Relaxed structures: P63/mmc TaS2(0001) on P63mc GaN(11-20)

6 cells of TaS2(0001) on 2 of GaN(11-20), with [1-100] along [1-100]; the film is strained by +4.0% and −4.2% in the plane and +0.2% along its normal. The learned potential PET-MAD placed the film on the substrate, for up to three pairs of terminations. DFT then relaxed up to 6 Å on each side of the interface, with the rest of the substrate held and the rest of the film rigid, and the same atoms of each slab alone.

The interface (48 Ga, 48 N, 24 S and 12 Ta atoms), relaxed in r2SCAN+rVV10:
132
Lattice="0 5.512 0 -10.3655 0 0 0 0 43.2" pbc="T T F"
N -7.115 0.934 7.034
N -1.933 0.934 7.034
N -9.708 4.575 7.035
N -4.525 4.575 7.035
Ga -5.309 0.725 7.262
Ga -0.126 0.725 7.262
Ga -7.901 4.783 7.26
Ga -2.718 4.783 7.26
N -9.723 1.835 8.621
N -4.54 1.835 8.621
Ga -7.774 1.857 8.583
Ga -2.591 1.857 8.583
N -7.133 3.675 8.621
Ga -5.184 3.653 8.582
N -1.95 3.675 8.621
Ga -0.002 3.653 8.582
N -7.143 0.927 10.21
Ga -5.188 0.911 10.238
N -1.96 0.927 10.21
Ga -0.005 0.911 10.238
N -9.734 4.583 10.21
Ga -7.779 4.6 10.238
N -4.551 4.583 10.21
Ga -2.597 4.6 10.238
N -9.727 1.837 11.805
Ga -7.774 1.837 11.805
N -4.544 1.837 11.805
Ga -2.592 1.837 11.805
N -7.135 3.675 11.805
Ga -5.183 3.675 11.805
N -1.953 3.675 11.805
Ga 0 3.675 11.805
N -7.135 0.919 13.396
Ga -5.183 0.919 13.396
N -1.953 0.919 13.396
Ga 0 0.919 13.396
N -9.727 4.593 13.396
Ga -7.774 4.593 13.396
N -4.544 4.593 13.396
Ga -2.592 4.593 13.396
N -9.727 1.837 14.988
Ga -7.774 1.837 14.988
N -4.544 1.837 14.988
Ga -2.592 1.837 14.988
N -7.135 3.675 14.988
Ga -5.183 3.675 14.988
N -1.953 3.675 14.988
Ga 0 3.675 14.988
N -7.135 0.919 16.579
Ga -5.183 0.919 16.579
N -1.953 0.919 16.579
Ga 0 0.919 16.579
N -9.727 4.593 16.579
Ga -7.774 4.593 16.579
N -4.544 4.593 16.579
Ga -2.592 4.593 16.579
N -9.727 1.837 18.17
Ga -7.774 1.837 18.17
N -4.544 1.837 18.17
Ga -2.592 1.837 18.17
N -7.135 3.675 18.17
Ga -5.183 3.675 18.17
N -1.953 3.675 18.17
Ga 0 3.675 18.17
N -7.135 0.921 19.757
Ga -5.183 0.921 19.756
N -1.949 0.916 19.76
Ga 0.001 0.918 19.758
N -9.721 4.598 19.75
Ga -7.769 4.598 19.754
N -4.544 4.598 19.758
Ga -2.596 4.595 19.755
N -9.73 1.834 21.343
Ga -7.775 1.849 21.34
N -4.537 1.841 21.328
Ga -2.589 1.841 21.342
N -7.131 3.682 21.33
Ga -5.179 3.676 21.349
N -1.952 3.679 21.335
Ga -0.003 3.67 21.318
N -7.124 0.914 22.932
Ga -5.184 0.925 22.944
N -9.707 4.602 22.919
Ga -7.76 4.606 22.947
N -4.526 4.621 22.948
Ga -10.35 0.902 22.967
N -1.933 0.908 22.962
Ga -2.588 4.604 22.956
Ga -0.06 3.504 24.3
N -4.551 1.881 24.438
Ga -7.774 1.966 24.409
Ga -2.72 1.964 24.375
Ga -5.26 3.601 24.423
N -1.89 3.629 24.438
N -9.627 1.844 24.466
N -7.1 3.692 24.451
S -6.823 1.373 26.943
S -8.576 4.141 27.04
S -4.979 4.131 26.969
S -3.192 1.372 27.067
S -10.259 1.39 27.159
S -1.542 4.168 27.177
Ta -5.034 0.513 28.51
Ta -6.774 3.258 28.512
Ta -8.509 0.475 28.599
Ta -3.279 3.237 28.617
Ta -1.548 0.489 28.736
Ta -10.221 3.248 28.703
S -6.735 1.404 30.065
S -5.061 4.166 30.059
S -3.369 1.373 30.167
S -8.43 4.131 30.165
S -10.17 1.367 30.263
S -1.6 4.108 30.269
S -8.48 2.159 33.16
S -5.025 2.159 33.16
S -1.57 2.159 33.16
S -10.208 4.915 33.16
S -6.752 4.915 33.16
S -3.297 4.915 33.16
Ta -8.481 0.287 34.706
Ta -5.026 0.287 34.706
Ta -1.571 0.287 34.706
Ta -10.208 3.043 34.706
Ta -6.753 3.043 34.706
Ta -3.298 3.043 34.706
S -8.484 2.154 36.264
S -5.029 2.154 36.264
S -1.574 2.154 36.264
S -10.211 4.91 36.264
S -6.756 4.91 36.264
S -3.301 4.91 36.264

The strained slab of P63/mmc TaS2(0001) alone (24 S and 12 Ta atoms), relaxed in r2SCAN+rVV10:
36
Lattice="0 5.512 0 -10.3655 0 0 0 0 22.4" pbc="T T F"
S -10.213 1.4 6.602
S -6.758 1.4 6.602
S -3.303 1.4 6.602
S -8.485 4.157 6.602
S -5.03 4.157 6.602
S -1.575 4.157 6.602
Ta -8.485 0.503 8.16
Ta -5.03 0.503 8.16
Ta -1.575 0.503 8.16
Ta -10.213 3.259 8.16
Ta -6.758 3.259 8.16
Ta -3.302 3.259 8.16
S -10.213 1.398 9.711
S -6.758 1.398 9.711
S -3.303 1.398 9.711
S -8.485 4.154 9.711
S -5.03 4.154 9.711
S -1.575 4.154 9.711
S -8.485 2.179 12.673
S -5.03 2.179 12.673
S -1.575 2.179 12.673
S -10.213 4.935 12.673
S -6.758 4.935 12.673
S -3.303 4.935 12.673
Ta -8.486 0.307 14.219
Ta -5.031 0.307 14.219
Ta -1.576 0.307 14.219
Ta -10.214 3.063 14.219
Ta -6.758 3.063 14.219
Ta -3.303 3.063 14.219
S -8.489 2.174 15.777
S -5.034 2.174 15.777
S -1.579 2.174 15.777
S -10.217 4.93 15.777
S -6.761 4.93 15.777
S -3.306 4.93 15.777
